Relaxed structures from a DFT study of CH3CCH adsorbed on Si-terminated PtSi(011) (axes b < a < c)

They can include metastable forms and reference structures, such as a clean host or a free molecule. Learned potentials proposed many of the starting structures, and made any amorphous part.

A slab (C3H4Pt48Si48), relaxed in rev-vdW-DF2 with the first 48 atoms held:
103
Lattice="13.2958 0 0 -5.9615 11.8844 0 0 0 25" pbc="T T F"
Si 6.135 1.099 6
Si 12.101 1.52 6
Si 1.321 4.07 6
Si 7.286 4.491 6
Si -3.494 7.041 6
Si 2.472 7.462 6
Si 4.988 10.012 6
Si -2.342 10.433 6
Pt 3.877 0.831 6.859
Pt 8.06 2.352 6.859
Pt -0.938 3.802 6.859
Pt 3.245 5.323 6.859
Pt 7.544 6.773 6.859
Pt -1.569 8.294 6.859
Pt 2.729 9.744 6.859
Pt 6.912 11.265 6.859
Pt 10.164 0.376 7.21
Pt 1.167 1.826 7.21
Pt 5.35 3.347 7.21
Pt 9.648 4.797 7.21
Pt 0.535 6.318 7.21
Pt 4.834 7.768 7.21
Pt -4.279 9.289 7.21
Pt 0.019 10.739 7.21
Si 7.906 0.108 8.069
Si 10.422 2.658 8.069
Si 3.091 3.079 8.069
Si 5.607 5.629 8.069
Si -1.723 6.051 8.069
Si 0.793 8.601 8.069
Si 6.758 9.022 8.069
Si -4.021 11.572 8.069
Si 4.608 0.151 9.099
Si 7.124 2.701 9.099
Si -0.206 3.122 9.099
Si 2.31 5.672 9.099
Si 8.275 6.093 9.099
Si -2.505 8.643 9.099
Si 3.461 9.065 9.099
Si 5.977 11.615 9.099
Pt 0.567 0.984 9.958
Pt 4.866 2.433 9.958
Pt 9.049 3.955 9.958
Pt 0.051 5.405 9.958
Pt 4.234 6.926 9.958
Pt 8.533 8.376 9.958
Pt -0.58 9.897 9.958
Pt 3.719 11.347 9.958
Pt 2.128 3.477 10.23
Pt -3.287 10.855 10.241
Pt 6.962 0.47 10.259
Pt 11.171 1.962 10.262
Pt 6.356 4.928 10.297
Pt -2.677 6.418 10.267
Pt 1.546 7.908 10.265
Pt 5.808 9.389 10.274
Si 2.867 1.301 10.98
Si 8.941 1.64 11.133
Si -1.982 4.271 11.117
Si 4.13 4.616 11.136
Si 6.511 7.242 11.133
Si -0.683 7.573 11.127
Si 1.711 10.208 11.112
Si 7.782 10.548 11.16
Si -0.481 1.22 12.291
Si 5.555 1.646 12.283
Si 7.996 4.192 12.313
Si 0.709 4.635 12.27
Si 3.257 7.171 12.291
Si 9.178 7.582 12.303
Si -1.569 10.072 12.268
Si 4.416 10.569 12.307
Pt 1.537 2.415 12.856
Pt 3.606 0.379 12.997
Pt 10.006 5.395 13.034
Pt 0.405 11.323 13.016
Pt 10.526 0.983 13.076
Pt 0.923 6.917 13.052
Pt 5.232 8.405 13.066
Pt -3.929 9.887 13.082
Pt 7.832 1.901 13.221
Pt -1.246 3.406 13.195
Pt 5.66 3.877 13.204
Pt 3.033 4.884 13.224
Pt 7.208 6.342 13.222
Pt -1.798 7.825 13.212
Pt 2.444 9.332 13.192
Pt 6.74 10.876 13.317
Si 1.424 0.287 14.11
Si 3.624 2.638 14.122
Si 9.768 3.162 14.173
Si -0.999 5.684 14.17
Si 4.939 6.135 14.189
Si 7.487 8.65 14.174
Si 0.159 9.072 14.16
Si 2.646 11.615 14.169
C 2.149 0.865 15.806
C 3.164 1.783 15.759
H 3.698 2.015 16.69
H -4.202 10.996 16.984
C 1.692 0.21 17.073
H 0.628 0.436 17.256
H 2.277 0.531 17.946

A slab (C3H4Pt48Si48), relaxed in rev-vdW-DF2 with the first 48 atoms held:
103
Lattice="13.2958 0 0 -5.9615 11.8844 0 0 0 25" pbc="T T F"
Si 6.135 1.099 6
Si 12.101 1.52 6
Si 1.321 4.07 6
Si 7.286 4.491 6
Si -3.494 7.041 6
Si 2.472 7.462 6
Si 4.988 10.012 6
Si -2.342 10.433 6
Pt 3.877 0.831 6.859
Pt 8.06 2.352 6.859
Pt -0.938 3.802 6.859
Pt 3.245 5.323 6.859
Pt 7.544 6.773 6.859
Pt -1.569 8.294 6.859
Pt 2.729 9.744 6.859
Pt 6.912 11.265 6.859
Pt 10.164 0.376 7.21
Pt 1.167 1.826 7.21
Pt 5.35 3.347 7.21
Pt 9.648 4.797 7.21
Pt 0.535 6.318 7.21
Pt 4.834 7.768 7.21
Pt -4.279 9.289 7.21
Pt 0.019 10.739 7.21
Si 7.906 0.108 8.069
Si 10.422 2.658 8.069
Si 3.091 3.079 8.069
Si 5.607 5.629 8.069
Si -1.723 6.051 8.069
Si 0.793 8.601 8.069
Si 6.758 9.022 8.069
Si -4.021 11.572 8.069
Si 4.608 0.151 9.099
Si 7.124 2.701 9.099
Si -0.206 3.122 9.099
Si 2.31 5.672 9.099
Si 8.275 6.093 9.099
Si -2.505 8.643 9.099
Si 3.461 9.065 9.099
Si 5.977 11.615 9.099
Pt 0.567 0.984 9.958
Pt 4.866 2.433 9.958
Pt 9.049 3.955 9.958
Pt 0.051 5.405 9.958
Pt 4.234 6.926 9.958
Pt 8.533 8.376 9.958
Pt -0.58 9.897 9.958
Pt 3.719 11.347 9.958
Pt 6.34 4.914 10.242
Pt 5.794 9.42 10.231
Pt 6.953 0.476 10.267
Pt 11.175 1.965 10.265
Pt 2.141 3.447 10.273
Pt -2.666 6.412 10.26
Pt 1.543 7.904 10.261
Pt -3.272 10.87 10.296
Si 6.531 7.244 10.978
Si 2.845 1.3 11.133
Si 8.948 1.63 11.127
Si -1.955 4.265 11.113
Si -0.686 7.582 11.134
Si 1.686 10.213 11.117
Si 7.796 10.56 11.133
Si 4.112 4.607 11.163
Si -0.408 1.23 12.291
Si 5.514 1.637 12.302
Si 8.065 4.127 12.267
Si 0.753 4.627 12.309
Si 3.19 7.162 12.292
Si 9.227 7.586 12.281
Si -1.627 10.132 12.311
Si 4.377 10.578 12.271
Pt 5.205 8.359 12.861
Pt 10.035 5.381 13.019
Pt 7.275 6.318 12.991
Pt 0.381 11.336 13.034
Pt 10.555 0.975 13.052
Pt 1.568 2.463 13.064
Pt 5.7 3.943 13.073
Pt 0.901 6.925 13.077
Pt 3.543 0.398 13.221
Pt 7.834 1.881 13.212
Pt -1.221 3.39 13.193
Pt -1.794 7.843 13.223
Pt 2.423 9.348 13.195
Pt -3.963 9.823 13.191
Pt 6.702 10.829 13.224
Pt 3.08 4.938 13.327
Si 5.1 6.231 14.128
Si 7.303 8.58 14.095
Si 1.276 0.192 14.19
Si 3.822 2.705 14.168
Si 9.79 3.13 14.162
Si -1.018 5.672 14.172
Si 0.142 9.104 14.176
Si 2.671 11.626 14.172
C 5.865 6.812 15.774
C 6.892 7.718 15.771
H 5.597 6.337 16.728
H 8.763 7.774 16.816
C 7.706 8.043 16.987
H 7.696 9.128 17.185
H 7.351 7.512 17.881
